Relaxed structures: Ag5Zn8 with Au on 3 of 10 Ag sites

The cell and atoms relaxed within their starting symmetry. The learned potential PET-MAD chose the sites of any additives.

The crystal (Ag7Au3Zn16), relaxed in r2SCAN:
{"group": "R3m", "cell": {"a": 13.145, "c": 8.04}, "sites": [["Ag", "3a", 0, 0, 0.3621], ["Ag", "9b", 0.099, 0.5495, 0.9048], ["Ag", "9b", 0.2154, 0.4307, 0.4265], ["Au", "9b", 0.0917, 0.5458, 0.5464], ["Zn", "3a", 0, 0, 0.778], ["Zn", "9b", 0.0954, 0.1909, 0.5605], ["Zn", "9b", 0.1423, 0.0712, 0.0694], ["Zn", "9b", 0.2185, 0.4369, 0.0653], ["Zn", "18c", 0.0299, 0.3434, 0.6903]]}
